Relaxed crystal structures

Pt2ZnGa (P4/mmm), relaxed in r2SCAN+rVV10:
{"group": "P4/mmm", "cell": {"a": 3.986, "c": 3.588}, "sites": [["Pt", "2e", 0, 0.5, 0.5], ["Zn", "1a", 0, 0, 0], ["Ga", "1c", 0.5, 0.5, 0]]}

Pt2ZnGa (Fm-3m), relaxed in r2SCAN+rVV10:
{"group": "Fm-3m", "cell": {"a": 6.112}, "sites": [["Pt", "8c", 0.25, 0.25, 0.25], ["Zn", "4a", 0, 0, 0], ["Ga", "4b", 0.5, 0.5, 0.5]]}

Ti2MoZn (P4/mmm), relaxed in r2SCAN+rVV10:
{"group": "P4/mmm", "cell": {"a": 3.211, "c": 6.02}, "sites": [["Ti", "2g", 0, 0, 0.2388], ["Mo", "1c", 0.5, 0.5, 0], ["Zn", "1d", 0.5, 0.5, 0.5]]}

Hf2ZnN (Cmcm), relaxed in r2SCAN+rVV10:
{"group": "Cmcm", "cell": {"a": 3.217, "b": 16.883, "c": 4.364}, "sites": [["Hf", "4c", 0, 0.1064, 0.25], ["Hf", "4c", 0, 0.2916, 0.25], ["Zn", "4c", 0, 0.461, 0.25], ["N", "4c", 0, 0.6983, 0.25]]}

Hf2ZnN (P63/mmc), relaxed in r2SCAN+rVV10:
{"group": "P6_3/mmc", "cell": {"a": 3.212, "c": 13.774}, "sites": [["Hf", "4f", "1/3", "2/3", 0.0897], ["Zn", "2d", "1/3", "2/3", 0.75], ["N", "2a", 0, 0, 0]]}

Ba2NiZn (R3m), relaxed in r2SCAN+rVV10:
{"group": "R3m", "cell": {"a": 4.362, "c": 25.2}, "sites": [["Ba", "3a", 0, 0, 0], ["Ba", "3a", 0, 0, 0.1686], ["Ni", "3a", 0, 0, 0.4172], ["Zn", "3a", 0, 0, 0.751]]}

Ba2NiZn (Amm2), relaxed in r2SCAN+rVV10:
{"group": "Amm2", "cell": {"a": 4.423, "b": 4.529, "c": 13.016}, "sites": [["Ba", "2a", 0, 0, 0.13], ["Ba", "2b", 0.5, 0, 0.8606], ["Ni", "2a", 0, 0, 0.4646], ["Zn", "2b", 0.5, 0, 0.5433]]}

Ti2NbZn (I4/mmm), relaxed in r2SCAN+rVV10:
{"group": "I4/mmm", "cell": {"a": 3.953, "c": 8.319}, "sites": [["Ti", "4d", 0, 0.5, 0.25], ["Nb", "2a", 0, 0, 0], ["Zn", "2b", 0, 0, 0.5]]}

Ti2NbZn (Fm-3m), relaxed in r2SCAN+rVV10:
{"group": "Fm-3m", "cell": {"a": 6.362}, "sites": [["Ti", "8c", 0.25, 0.25, 0.25], ["Nb", "4a", 0, 0, 0], ["Zn", "4b", 0.5, 0.5, 0.5]]}
